Relaxed structures: P42/mnm MgF2(100) on I-42d CuBS2(103)

6 cells of MgF2(100) on 2 of CuBS2(103), with [001] along [3-1-1]; the film is strained by +4.8% and −0.7% in the plane and −2.5% along its normal. The learned potential PET-MAD placed the film on the substrate, for up to three pairs of terminations. DFT then relaxed up to 6 Å on each side of the interface, with the rest of the substrate held and the rest of the film rigid, and the same atoms of each slab alone.

The interface (28 B, 28 Cu, 96 F, 48 Mg and 56 S atoms), relaxed in r2SCAN+rVV10:
256
Lattice="2.4872 8.7166 0 -9.9487 0 0 0 0 50.4" pbc="T T F"
S -8.731 3.011 6.706
S -3.757 3.011 6.706
S -8.998 0.048 7.509
S -4.024 0.048 7.509
B -4.559 1.846 7.717
B 0.415 1.846 7.717
Cu -7.577 3.895 8.432
Cu -2.603 3.895 8.432
S -6.23 5.816 8.418
S -1.256 5.816 8.418
B -7.226 7.382 8.536
B -2.251 7.382 8.536
S -5.928 2.274 8.95
S -0.954 2.274 8.95
Cu -7.52 0.672 9.192
Cu -2.546 0.672 9.192
S -3.83 7.501 9.427
S 1.145 7.501 9.427
B -4.988 5.953 9.9
B -0.013 5.953 9.9
S -3.972 4.37 10.2
S 1.003 4.37 10.2
B -5.004 2.75 10.563
B -0.03 2.75 10.563
S -8.719 1.325 10.996
S -3.744 1.325 10.996
Cu -7.455 8.133 11.127
Cu -2.481 8.133 11.127
S -5.955 6.484 11.508
S -0.981 6.484 11.508
Cu -7.478 4.859 11.828
Cu -2.504 4.859 11.828
S -6.228 2.995 12.028
S -1.254 2.995 12.028
B -7.462 1.566 12.464
B -2.487 1.566 12.464
S -3.994 8.635 12.785
S 0.981 8.635 12.785
B -4.974 6.988 13.107
B 0 6.988 13.107
S -3.731 5.566 13.564
S 1.244 5.566 13.564
Cu -4.974 3.695 13.749
Cu 0 3.695 13.749
S -8.442 2.048 14.071
S -3.468 2.048 14.071
Cu -4.974 0.401 14.392
Cu 0 0.401 14.392
S -6.218 7.245 14.578
S -1.244 7.245 14.578
B -7.462 5.824 15.035
B -2.487 5.824 15.035
S -6.481 4.177 15.357
S -1.506 4.177 15.357
B -7.462 2.53 15.678
B -2.487 2.53 15.678
S -6.218 1.108 16.136
S -1.244 1.108 16.136
Cu -4.974 7.953 16.321
Cu 0 7.953 16.321
S -3.468 6.306 16.642
S 1.506 6.306 16.642
Cu -4.974 4.659 16.964
Cu 0 4.659 16.964
S -8.705 2.787 17.149
S -3.731 2.787 17.149
B -4.974 1.365 17.607
B 0 1.365 17.607
S -6.481 8.435 17.928
S -1.507 8.435 17.928
B -7.462 6.788 18.25
B -2.487 6.788 18.25
S -6.218 5.366 18.707
S -1.244 5.366 18.707
Cu -7.462 3.494 18.892
Cu -2.487 3.494 18.892
S -5.954 1.856 19.226
S -0.981 1.854 19.23
Cu -7.459 0.207 19.537
Cu -2.481 0.203 19.532
S -3.725 7.047 19.727
S 1.252 7.046 19.727
B -4.976 5.612 20.152
B 0 5.614 20.155
S -3.977 3.986 20.508
S 0.993 3.982 20.51
B -4.977 2.348 20.846
B -0.012 2.347 20.855
S -8.698 0.922 21.283
S -3.726 0.917 21.27
Cu -7.456 7.765 21.492
Cu -2.469 7.754 21.487
S -5.915 6.11 21.779
S -0.914 6.126 21.792
Cu -7.508 4.451 22.213
Cu -2.542 4.47 22.221
S -6.198 2.609 22.351
S -1.253 2.617 22.363
B -7.488 1.184 22.776
B -2.56 1.169 22.79
B -4.55 6.479 23.008
B 0.458 6.518 23.014
S -3.962 8.232 23.112
S 1.021 8.275 23.131
Cu 0.344 3.341 23.797
Cu -4.702 3.3 23.901
S -3.671 5.285 24
S 1.34 5.327 23.998
Cu -0.15 0.541 24.527
S -3.361 1.583 24.478
S -8.268 1.657 24.456
Cu -5.077 0.309 24.62
F -5.584 6.209 25.84
F -5.896 3.204 25.95
F -0.784 4.471 25.892
F 0.181 7.385 25.979
F -6.44 0.048 26.228
F -1.039 1.467 26.272
Mg -7.017 1.859 26.789
Mg -2.519 0.331 26.865
Mg -1.672 3.196 26.942
Mg -6.288 4.816 26.919
Mg -0.863 6.114 26.91
Mg -5.396 7.682 26.979
F -8.476 0.714 27.68
F -3.125 2.102 27.688
F -7.689 3.604 27.68
F -1.487 7.914 27.725
F -2.285 4.997 27.777
F -6.813 6.518 27.89
F -5.773 1.442 28.294
F -0.371 2.876 28.348
F -4.918 4.325 28.262
F 0.478 5.718 28.278
F -4.103 7.153 28.322
F 1.251 8.617 28.332
Mg 0.126 1.109 29.129
Mg -4.435 2.576 29.142
Mg -2.779 8.389 29.137
Mg 0.985 4.008 29.174
Mg -3.586 5.46 29.194
Mg 1.771 6.923 29.208
F -3.937 0.844 30.039
F -8.485 2.276 30.043
F -3.114 3.726 30.057
F -7.681 5.187 30.084
F -2.276 6.659 30.065
F -6.841 8.126 30.07
F -6.639 0.113 30.516
F -1.25 1.565 30.522
F -5.809 3.028 30.52
F -0.417 4.475 30.531
F -4.978 5.917 30.539
F 0.403 7.37 30.545
Mg -2.557 0.384 31.425
Mg -7.117 1.837 31.425
Mg -1.728 3.289 31.425
Mg -6.288 4.742 31.425
Mg -0.899 6.195 31.425
Mg -5.459 7.648 31.425
F -8.421 0.651 32.322
F -3.032 2.104 32.322
F -7.592 3.557 32.322
F -2.203 5.01 32.322
F -6.763 6.462 32.322
F -1.374 7.915 32.322
F -5.725 1.378 32.762
F -0.336 2.831 32.762
F -4.896 4.284 32.762
F 0.493 5.737 32.762
F -4.067 7.189 32.762
F 1.322 8.642 32.762
Mg 0.137 1.11 33.661
Mg -4.423 2.563 33.661
Mg 0.966 4.016 33.661
Mg -3.594 5.468 33.661
Mg 1.795 6.921 33.661
Mg -2.764 8.374 33.661
F -3.947 0.842 34.558
F -8.507 2.294 34.558
F -3.118 3.747 34.558
F -7.678 5.2 34.558
F -2.289 6.653 34.558
F -6.849 8.105 34.558
F -6.643 0.116 34.999
F -1.254 1.569 34.999
F -5.814 3.022 34.999
F -0.425 4.474 34.999
F -4.985 5.927 34.999
F 0.404 7.38 34.999
Mg -2.557 0.384 35.898
Mg -7.117 1.837 35.898
Mg -1.728 3.289 35.898
Mg -6.288 4.742 35.898
Mg -0.899 6.195 35.898
Mg -5.459 7.648 35.898
F -8.421 0.651 36.795
F -3.032 2.104 36.795
F -7.592 3.557 36.795
F -2.203 5.01 36.795
F -6.763 6.462 36.795
F -1.374 7.915 36.795
F -5.725 1.378 37.235
F -0.336 2.831 37.235
F -4.896 4.284 37.235
F 0.493 5.737 37.235
F -4.067 7.189 37.235
F 1.322 8.642 37.235
Mg 0.137 1.11 38.134
Mg -4.423 2.563 38.134
Mg 0.966 4.016 38.134
Mg -3.594 5.468 38.134
Mg 1.795 6.921 38.134
Mg -2.764 8.374 38.134
F -3.955 0.841 39.047
F -8.514 2.293 39.047
F -3.126 3.746 39.047
F -7.685 5.199 39.047
F -2.297 6.652 39.047
F -6.856 8.104 39.047
F -6.643 0.113 39.483
F -1.254 1.566 39.483
F -5.814 3.019 39.483
F -0.425 4.472 39.483
F -4.985 5.924 39.483
F 0.404 7.377 39.483
Mg -2.557 0.382 40.388
Mg -7.117 1.835 40.388
Mg -1.728 3.288 40.388
Mg -6.288 4.74 40.388
Mg -0.899 6.193 40.388
Mg -5.459 7.646 40.388
F -8.43 0.653 41.294
F -3.041 2.106 41.294
F -7.601 3.559 41.294
F -2.212 5.012 41.294
F -6.772 6.465 41.294
F -1.383 7.917 41.294
F -5.809 1.411 41.804
F -0.42 2.863 41.804
F -4.98 4.316 41.804
F 0.409 5.769 41.804
F -4.151 7.222 41.804
F 1.238 8.674 41.804
Mg 0.199 1.097 42.664
Mg -4.361 2.55 42.664
Mg 1.028 4.003 42.664
Mg -3.532 5.456 42.664
Mg 1.857 6.909 42.664
Mg -2.703 8.361 42.664
F -4.244 0.943 43.669
F -8.804 2.396 43.669
F -3.415 3.848 43.669
F -7.975 5.301 43.669
F -2.586 6.754 43.669
F -7.146 8.207 43.669

The strained slab of P42/mnm MgF2(100) alone (96 F and 48 Mg atoms), relaxed in r2SCAN+rVV10:
144
Lattice="2.4872 8.7166 0 -9.9487 0 0 0 0 32" pbc="T T F"
F -6.912 0.214 7.137
F -1.525 1.667 7.136
F -6.084 3.12 7.136
F -0.695 4.573 7.137
F -5.255 6.026 7.137
F 0.134 7.478 7.137
Mg -2.489 0.374 8.118
Mg -7.049 1.827 8.118
Mg -1.66 3.28 8.118
Mg -6.22 4.733 8.118
Mg -0.831 6.186 8.118
Mg -5.391 7.638 8.118
F -8.498 0.689 8.978
F -3.109 2.141 8.978
F -7.668 3.594 8.978
F -2.28 5.047 8.978
F -6.839 6.5 8.978
F -1.45 7.952 8.978
F -5.734 1.387 9.497
F -0.346 2.84 9.497
F -4.905 4.293 9.497
F 0.483 5.746 9.497
F -4.077 7.198 9.497
F 1.312 8.651 9.497
Mg 0.142 1.115 10.388
Mg -4.417 2.568 10.388
Mg 0.971 4.021 10.388
Mg -3.589 5.473 10.388
Mg 1.8 6.926 10.388
Mg -2.759 8.379 10.388
F -3.943 0.846 11.295
F -8.502 2.298 11.295
F -3.113 3.751 11.295
F -7.673 5.204 11.295
F -2.284 6.657 11.295
F -6.844 8.109 11.295
F -6.64 0.12 11.736
F -1.252 1.573 11.736
F -5.811 3.026 11.736
F -0.423 4.479 11.736
F -4.982 5.931 11.736
F 0.406 7.384 11.736
Mg -2.55 0.389 12.646
Mg -7.11 1.842 12.646
Mg -1.721 3.295 12.646
Mg -6.281 4.748 12.646
Mg -0.892 6.2 12.646
Mg -5.452 7.653 12.646
F -8.414 0.657 13.544
F -3.025 2.109 13.544
F -7.585 3.562 13.544
F -2.196 5.015 13.544
F -6.756 6.468 13.544
F -1.367 7.92 13.544
F -5.718 1.384 13.983
F -0.329 2.836 13.983
F -4.889 4.289 13.983
F 0.5 5.742 13.983
F -4.06 7.195 13.983
F 1.329 8.647 13.983
Mg 0.144 1.116 14.882
Mg -4.416 2.568 14.882
Mg 0.973 4.021 14.882
Mg -3.587 5.474 14.882
Mg 1.802 6.927 14.882
Mg -2.758 8.379 14.882
F -3.941 0.847 15.779
F -8.5 2.3 15.779
F -3.111 3.752 15.779
F -7.671 5.205 15.779
F -2.282 6.658 15.779
F -6.842 8.111 15.779
F -6.636 0.121 16.221
F -1.247 1.574 16.221
F -5.807 3.027 16.221
F -0.418 4.48 16.221
F -4.978 5.932 16.221
F 0.411 7.385 16.221
Mg -2.55 0.389 17.119
Mg -7.11 1.842 17.119
Mg -1.721 3.295 17.119
Mg -6.281 4.748 17.119
Mg -0.892 6.2 17.119
Mg -5.452 7.653 17.119
F -8.414 0.657 18.017
F -3.025 2.109 18.017
F -7.585 3.562 18.017
F -2.196 5.015 18.017
F -6.756 6.468 18.017
F -1.367 7.92 18.017
F -5.718 1.384 18.456
F -0.329 2.836 18.456
F -4.889 4.289 18.456
F 0.5 5.742 18.456
F -4.06 7.195 18.456
F 1.329 8.647 18.456
Mg 0.144 1.116 19.355
Mg -4.416 2.568 19.355
Mg 0.973 4.021 19.355
Mg -3.587 5.474 19.355
Mg 1.802 6.927 19.355
Mg -2.758 8.379 19.355
F -3.948 0.846 20.268
F -8.508 2.299 20.268
F -3.119 3.752 20.268
F -7.679 5.204 20.268
F -2.29 6.657 20.268
F -6.85 8.11 20.268
F -6.636 0.119 20.704
F -1.248 1.572 20.704
F -5.807 3.024 20.704
F -0.419 4.477 20.704
F -4.978 5.93 20.704
F 0.41 7.383 20.704
Mg -2.55 0.388 21.609
Mg -7.11 1.84 21.609
Mg -1.721 3.293 21.609
Mg -6.281 4.746 21.609
Mg -0.892 6.199 21.609
Mg -5.452 7.651 21.609
F -8.424 0.659 22.515
F -3.035 2.112 22.515
F -7.594 3.564 22.515
F -2.206 5.017 22.515
F -6.765 6.47 22.515
F -1.377 7.923 22.515
F -5.802 1.416 23.026
F -0.413 2.869 23.026
F -4.973 4.322 23.026
F 0.416 5.774 23.026
F -4.144 7.227 23.026
F 1.245 8.68 23.026
Mg 0.206 1.103 23.885
Mg -4.354 2.556 23.885
Mg 1.035 4.008 23.885
Mg -3.525 5.461 23.885
Mg 1.864 6.914 23.885
Mg -2.696 8.367 23.885
F -4.237 0.948 24.89
F -8.797 2.401 24.89
F -3.408 3.854 24.89
F -7.968 5.307 24.89
F -2.579 6.759 24.89
F -7.139 8.212 24.89

The interface (28 B, 28 Cu, 96 F, 48 Mg and 56 S atoms), relaxed in r2SCAN+rVV10:
256
Lattice="2.4872 8.7166 0 -9.9487 0 0 0 0 50.4" pbc="T T F"
S -5.711 2.292 6.984
S -0.737 2.292 6.984
Cu -7.339 3.634 7.227
Cu -2.365 3.634 7.227
S -3.823 7.346 7.367
S 1.152 7.346 7.367
Cu -7.063 0.681 7.742
Cu -2.089 0.681 7.742
S -3.988 4.412 8.363
S 0.986 4.412 8.363
B -4.598 6.157 8.424
B 0.377 6.157 8.424
B -5.016 2.713 8.69
B -0.042 2.713 8.69
S -8.717 1.282 9.151
S -3.742 1.282 9.151
Cu -7.582 8.104 9.182
Cu -2.608 8.104 9.182
S -5.935 6.516 9.691
S -0.96 6.516 9.691
Cu -7.449 4.856 9.983
Cu -2.474 4.856 9.983
S -6.211 2.974 10.21
S -1.236 2.974 10.21
B -7.478 1.548 10.635
B -2.504 1.548 10.635
S -3.981 8.628 10.956
S 0.994 8.628 10.956
B -4.977 7.001 11.316
B -0.003 7.001 11.316
S -3.726 5.566 11.747
S 1.248 5.566 11.747
Cu -4.972 3.692 11.942
Cu 0.002 3.692 11.942
S -8.442 2.048 12.256
S -3.468 2.048 12.256
Cu -4.974 0.401 12.578
Cu 0 0.401 12.578
S -6.218 7.245 12.763
S -1.244 7.245 12.763
B -7.462 5.824 13.22
B -2.487 5.824 13.22
S -6.481 4.177 13.542
S -1.506 4.177 13.542
B -7.462 2.53 13.863
B -2.487 2.53 13.863
S -6.218 1.108 14.321
S -1.244 1.108 14.321
Cu -4.974 7.953 14.506
Cu 0 7.953 14.506
S -3.468 6.306 14.828
S 1.506 6.306 14.828
Cu -4.974 4.659 15.149
Cu 0 4.659 15.149
S -8.705 2.787 15.335
S -3.731 2.787 15.335
B -4.974 1.365 15.792
B 0 1.365 15.792
S -6.481 8.435 16.113
S -1.507 8.435 16.113
B -7.462 6.788 16.435
B -2.487 6.788 16.435
S -6.218 5.366 16.892
S -1.244 5.366 16.892
Cu -7.462 3.494 17.078
Cu -2.487 3.494 17.078
S -5.955 1.847 17.399
S -0.981 1.847 17.399
Cu -7.462 0.2 17.721
Cu -2.487 0.2 17.721
S -3.731 7.045 17.906
S 1.244 7.045 17.906
B -4.974 5.623 18.363
B 0 5.623 18.363
S -3.994 3.976 18.685
S 0.981 3.976 18.685
B -4.986 2.326 19.017
B 0.003 2.323 19.008
S -3.754 0.888 19.432
S -8.701 0.899 19.456
Cu -7.456 7.749 19.641
Cu -2.519 7.75 19.662
S -5.94 6.119 19.977
S -0.987 6.119 19.969
Cu -7.47 4.473 20.32
Cu -2.504 4.474 20.335
S -6.233 2.583 20.5
S -1.267 2.577 20.455
B -2.52 1.144 20.886
B -7.489 1.153 20.961
S 0.992 8.242 21.24
S -3.962 8.256 21.311
B -4.965 6.656 21.585
B -0.009 6.655 21.569
S 1.181 5.126 22.03
S -3.778 5.124 22.062
Cu -0.058 3.273 22.241
Cu -5.017 3.268 22.283
S -8.521 1.606 22.521
S -3.465 1.659 22.484
Cu -7.486 8.607 22.932
B -7.21 5.209 22.991
B -2.214 5.255 22.989
Cu -4.991 0.003 23.053
S -6.179 6.757 23.085
S -1.208 6.805 23.084
B -2.115 2.097 23.704
S -6.508 3.78 23.901
S -1.471 3.823 23.936
B -7.51 2.089 24.121
S -1.401 0.736 24.568
S -6.288 0.841 24.708
F -8.551 2.292 25.145
F 1.342 4.945 25.507
F -3.711 3.145 25.638
F -2.976 6.061 25.583
F -7.191 7.479 25.877
F -1.537 8.714 26.056
Mg -4.659 1.763 26.557
Mg 0.733 3.54 26.62
Mg -3.023 7.678 26.645
Mg -0.17 0.431 26.686
Mg -3.876 4.76 26.659
Mg 1.512 6.352 26.741
F -0.544 2.258 27.366
F -5.273 3.634 27.502
F -4.451 6.532 27.516
F 0.176 5.141 27.642
F 0.943 8.035 27.565
F -5.971 0.683 27.671
F -7.867 2.921 27.901
F -8.708 0.079 27.985
F -3.307 1.532 28.017
F -2.462 4.357 27.968
F -7.08 5.788 28.015
F -1.749 7.185 28.092
Mg -7.388 1.198 28.917
Mg -2.008 2.651 28.887
Mg -6.573 4.09 28.906
Mg -5.769 7.012 28.889
Mg -0.454 8.477 28.872
Mg -1.209 5.546 28.976
F -1.538 0.929 29.767
F -6.143 2.401 29.841
F -0.728 3.807 29.814
F -5.291 5.289 29.813
F 0.083 6.769 29.843
F -4.494 8.181 29.839
F -8.82 1.668 30.233
F -3.42 3.114 30.247
F -7.999 4.556 30.236
F -7.169 7.471 30.23
F -4.276 0.216 30.251
F -2.601 5.997 30.288
Mg -0.169 0.473 31.164
Mg -4.729 1.926 31.164
Mg 0.66 3.378 31.164
Mg -3.9 4.831 31.164
Mg 1.489 6.284 31.164
Mg -3.071 7.737 31.164
F -6.033 0.74 32.061
F -0.644 2.193 32.061
F -5.204 3.646 32.061
F 0.185 5.098 32.061
F -4.375 6.551 32.061
F 1.014 8.004 32.061
F -8.726 0.014 32.501
F -3.337 1.467 32.501
F -7.897 2.92 32.501
F -2.508 4.373 32.501
F -7.068 5.825 32.501
F -1.679 7.278 32.501
Mg -7.424 1.199 33.399
Mg -2.035 2.652 33.399
Mg -6.595 4.105 33.399
Mg -1.206 5.557 33.399
Mg -5.766 7.01 33.399
Mg -0.377 8.463 33.399
F -1.56 0.931 34.297
F -6.119 2.383 34.297
F -0.731 3.836 34.297
F -5.29 5.289 34.297
F 0.098 6.742 34.297
F -4.461 8.194 34.297
F -4.255 0.205 34.738
F -8.815 1.658 34.738
F -3.426 3.111 34.738
F -7.986 4.563 34.738
F -2.597 6.016 34.738
F -7.157 7.469 34.738
Mg -0.169 0.473 35.637
Mg -4.729 1.926 35.637
Mg 0.66 3.378 35.637
Mg -3.9 4.831 35.637
Mg 1.489 6.284 35.637
Mg -3.071 7.737 35.637
F -6.033 0.74 36.534
F -0.644 2.193 36.534
F -5.204 3.646 36.534
F 0.185 5.098 36.534
F -4.375 6.551 36.534
F 1.014 8.004 36.534
F -8.726 0.014 36.974
F -3.337 1.467 36.974
F -7.897 2.92 36.974
F -2.508 4.373 36.974
F -7.068 5.825 36.974
F -1.679 7.278 36.974
Mg -7.424 1.199 37.872
Mg -2.035 2.652 37.872
Mg -6.595 4.105 37.872
Mg -1.206 5.557 37.872
Mg -5.766 7.01 37.872
Mg -0.377 8.463 37.872
F -1.567 0.93 38.786
F -6.127 2.382 38.786
F -0.738 3.835 38.786
F -5.298 5.288 38.786
F 0.091 6.741 38.786
F -4.469 8.194 38.786
F -4.255 0.202 39.221
F -8.815 1.655 39.221
F -3.426 3.108 39.221
F -7.986 4.561 39.221
F -2.597 6.013 39.221
F -7.157 7.466 39.221
Mg -0.169 0.471 40.126
Mg -4.729 1.924 40.126
Mg 0.66 3.377 40.126
Mg -3.9 4.829 40.126
Mg 1.489 6.282 40.126
Mg -3.071 7.735 40.126
F -6.043 0.743 41.033
F -0.654 2.195 41.033
F -5.213 3.648 41.033
F 0.175 5.101 41.033
F -4.384 6.553 41.033
F 1.004 8.006 41.033
F -8.81 0.047 41.543
F -3.421 1.5 41.543
F -7.981 2.952 41.543
F -2.592 4.405 41.543
F -7.152 5.858 41.543
F -1.763 7.311 41.543
Mg -7.362 1.186 42.403
Mg -1.973 2.639 42.403
Mg -6.533 4.092 42.403
Mg -1.144 5.545 42.403
Mg -5.704 6.997 42.403
Mg -0.315 8.45 42.403
F -1.856 1.032 43.407
F -6.416 2.485 43.407
F -1.027 3.937 43.407
F -5.587 5.39 43.407
F -0.198 6.843 43.407
F -4.758 8.296 43.407
